Relaxed structures from a DFT study of the aqueous oxidation of the Si-Ge bond of SiH2(OH)-Ge(GeH3)3 (a cluster model of SiGe) by HO2⁻; 3 further explicit waters, multistep oxidation

They can include metastable forms and fragments. Learned potentials proposed many of the starting structures.

The reactants' complex (4 Ge, 19 H, 6 O and 1 Si atoms, charge -1, singlet), relaxed in B3LYP-D4 in a continuum of water:
30
pbc="F F F"
O -0.713 -1.612 -0.032
Si 0.675 -1.658 -0.854
Ge 1.81 0.457 -0.729
Ge 3.484 0.724 -2.486
Ge 2.949 0.799 1.403
Ge 0.197 2.275 -0.965
O -2.712 -0.278 -1.047
O -3.831 -0.669 -0.218
O -3.227 0.859 1.907
O -0.843 -0.347 2.263
O -2.751 -3.274 0.454
H -1.932 -0.806 -0.661
H 1.617 -2.709 -0.353
H 0.472 -1.951 -2.309
H 2.845 0.619 -3.889
H 4.183 2.1 -2.392
H 4.581 -0.361 -2.393
H 1.944 0.934 2.571
H 3.89 -0.38 1.738
H 3.802 2.088 1.386
H 0.904 3.648 -1.03
H -0.784 2.313 0.227
H -0.639 2.122 -2.256
H -3.704 -0.099 0.593
H -2.335 0.462 2.107
H -3.766 0.686 2.694
H -0.748 -0.834 1.384
H -0.077 0.245 2.307
H -1.896 -2.794 0.284
H -3.396 -2.559 0.297

The products' complex (4 Ge, 19 H, 6 O and 1 Si atoms, charge -1, singlet), relaxed in B3LYP-D4 in a continuum of water:
30
pbc="F F F"
O -1.95 -0.035 -0.883
Si -0.79 0.846 -1.552
Ge 1.771 0.03 0.149
Ge 3.607 1.549 0.678
Ge 2.374 -1.581 -1.594
Ge 0.862 -1.068 2.138
O 0.477 1.162 -0.524
O -4.491 0.219 -1.62
O -2.576 0.484 1.634
O -0.661 2.548 1.662
O -1.697 -2.677 -0.947
H -2.229 -0.256 2.154
H -0.213 0.164 -2.749
H -1.273 2.196 -1.964
H 4.118 2.242 -0.602
H 3.132 2.631 1.669
H 4.771 0.766 1.317
H 2.783 -0.864 -2.896
H 1.217 -2.552 -1.908
H 3.574 -2.405 -1.083
H 1.9 -2.091 2.647
H 0.59 -0.047 3.26
H -0.447 -1.815 1.818
H -4.932 0.615 -0.854
H -1.779 -1.677 -0.923
H -2.337 0.26 0.682
H -1.37 1.878 1.787
H -0.154 2.177 0.909
H -0.748 -2.836 -1.059
H -3.531 0.138 -1.346

An intermediate (4 Ge, 19 H, 6 O and 1 Si atoms, charge -1, singlet), relaxed in B3LYP-D4 in a continuum of water:
30
pbc="F F F"
O 0.98 0.035 -0.714
Si 0.141 0.808 0.542
Ge -2.162 0.099 -0.48
Ge -4.09 1.167 0.607
Ge -2.809 -2.272 -0.41
Ge -2.576 0.629 -2.847
O 2.523 2.156 0.738
O 1.659 1.204 1.419
O 3.153 -0.605 2.741
O 3.686 0.365 -0.953
O 4.897 -1.396 0.808
H 0.437 -0.288 -1.446
H -0.238 0.066 1.778
H -0.247 2.23 0.341
H -4.172 0.834 2.121
H -5.465 0.762 0.012
H -4.031 2.715 0.52
H -1.853 -3.162 -1.25
H -2.76 -2.853 1.029
H -4.238 -2.58 -0.936
H -2.413 2.143 -3.148
H -1.568 -0.091 -3.783
H -3.985 0.247 -3.378
H 3.065 1.571 0.143
H 3.567 -0.135 3.48
H 2.602 0.079 2.273
H 4.137 -0.306 -0.389
H 2.746 0.075 -0.996
H 4.293 -1.167 1.561
H 4.722 -2.33 0.617
